Relaxed surfaces of Lu3Pr3SbTeCr (Pnnm)

Miller indices refer to the conventional cell with roughly a = 14.3 Å, b = 17.7 Å, c = 4.2 Å. A slab's termination, or an adsorbate's site, needn't be the most stable one. Unless it was free, the lattice is the bulk crystal's, which may come from another functional.

A (100) slab (8 Cr, 24 Lu, 24 Pr, 8 Sb and 8 Te atoms), relaxed in r2SCAN with the first 32 atoms held:
72
Lattice="4.0756 0 0 0 35.3059 0 0 0 30.5767" pbc="T T F"
Lu 2.038 12.963 12.533
Lu 2.038 30.616 12.533
Sb 0 3.95 12.606
Sb 0 21.603 12.606
Pr 0 16.122 12.755
Pr 0 33.775 12.755
Pr 2.038 1.658 13.562
Lu 2.038 9.417 13.598
Pr 2.038 19.311 13.562
Lu 2.038 27.07 13.598
Cr 0 11.487 14.026
Cr 0 29.14 14.026
Pr 2.038 5.216 14.728
Pr 2.038 22.869 14.728
Te 0 7.666 15.264
Te 0 25.319 15.264
Te 2.038 16.49 15.35
Te 2.038 34.143 15.35
Pr 0 14.053 15.858
Pr 0 31.706 15.858
Cr 2.038 2.67 16.554
Cr 2.038 20.323 16.554
Lu 0 0.591 17
Pr 0 10.489 17.025
Lu 0 18.244 17
Pr 0 28.142 17.025
Pr 2.038 7.313 17.875
Pr 2.038 24.966 17.875
Sb 2.038 12.808 17.974
Sb 2.038 30.461 17.974
Lu 0 4.152 18.062
Lu 0 21.804 18.062
Te 0 9.775 8.003
Te 0 27.428 8.003
Pr 2.038 12.123 8.489
Pr 2.038 29.776 8.489
Cr 0 6.269 8.916
Cr 0 23.922 8.916
Lu 2.038 8.297 9.749
Lu 2.038 25.95 9.749
Pr 2.038 16.181 9.788
Pr 2.038 33.834 9.788
Pr 0 1.63 10.269
Sb 0 13.737 10.281
Pr 0 19.283 10.269
Sb 0 31.39 10.281
Lu 2.038 4.748 10.52
Lu 2.038 22.401 10.52
Lu 0 10.585 11.152
Lu 0 28.238 11.152
Lu 0 7.082 12.085
Lu 0 24.735 12.085
Lu 2.038 15.911 18.503
Lu 2.038 33.564 18.503
Lu 2.038 1.773 19.436
Lu 2.038 19.426 19.436
Lu 0 13.571 20.081
Lu 0 31.224 20.081
Sb 2.038 4.902 20.333
Pr 2.038 10.433 20.288
Sb 2.038 22.554 20.333
Pr 2.038 28.086 20.288
Pr 0 7.344 20.807
Lu 0 17.143 20.819
Pr 0 24.997 20.807
Lu 0 34.796 20.819
Cr 2.038 15.139 21.66
Cr 2.038 32.792 21.66
Pr 0 3.277 22.11
Pr 0 20.93 22.11
Te 2.038 0.924 22.593
Te 2.038 18.577 22.593

A (100) slab (8 Cr, 24 Lu, 24 Pr, 8 Sb and 8 Te atoms, net moment 0.6 μB), relaxed in r2SCAN with the first 32 atoms held:
72
Lattice="4.0756 0 0 0 35.3059 0 0 0 30.663" pbc="T T F"
Lu 2.038 12.987 12.62
Lu 2.038 30.64 12.62
Sb 0 3.974 12.692
Sb 0 21.627 12.692
Pr 0 16.146 12.841
Pr 0 33.799 12.841
Pr 2.038 1.682 13.648
Pr 2.038 19.335 13.648
Lu 2.038 9.441 13.685
Lu 2.038 27.094 13.685
Cr 0 11.51 14.112
Cr 0 29.163 14.112
Pr 2.038 5.24 14.814
Pr 2.038 22.893 14.814
Te 0 7.689 15.35
Te 2.038 16.514 15.437
Te 0 25.342 15.35
Te 2.038 34.167 15.437
Pr 0 14.076 15.945
Pr 0 31.729 15.945
Cr 2.038 2.693 16.64
Cr 2.038 20.346 16.64
Lu 0 0.614 17.086
Pr 0 10.513 17.111
Lu 0 18.267 17.086
Pr 0 28.166 17.111
Pr 2.038 7.337 17.961
Pr 2.038 24.99 17.961
Lu 0 4.175 18.148
Sb 2.038 12.831 18.06
Lu 0 21.828 18.148
Sb 2.038 30.484 18.06
Te 0 9.81 8.089
Te 0 27.322 8.135
Pr 2.038 12.168 8.557
Te 2.038 19.956 8.561
Pr 2.038 29.714 8.584
Cr 0 6.273 8.998
Cr 0 24.184 8.966
Lu 2.038 8.316 9.819
Pr 2.038 16.17 9.758
Pr 2.038 33.832 9.884
Lu 2.038 26.023 9.995
Sb 0 31.389 10.34
Pr 0 1.651 10.356
Sb 0 13.771 10.366
Lu 2.038 22.362 10.489
Lu 2.038 4.773 10.611
Pr 0 19.129 10.714
Lu 0 10.617 11.234
Lu 0 28.286 11.272
Lu 0 7.108 12.166
Lu 0 24.695 12.187
Lu 2.038 15.928 18.58
Lu 2.038 33.6 18.641
Lu 2.038 1.792 19.532
Lu 2.038 19.45 19.514
Lu 0 13.585 20.172
Lu 0 31.242 20.171
Sb 2.038 4.909 20.434
Pr 2.038 10.441 20.364
Sb 2.038 22.574 20.422
Pr 2.038 28.107 20.368
Pr 0 7.339 20.902
Lu 0 17.167 20.884
Pr 0 25.016 20.892
Lu 0 34.866 20.941
Cr 2.038 15.173 21.738
Cr 2.038 32.827 21.732
Pr 0 3.133 22.086
Pr 0 20.939 22.192
Te 2.038 18.583 22.67
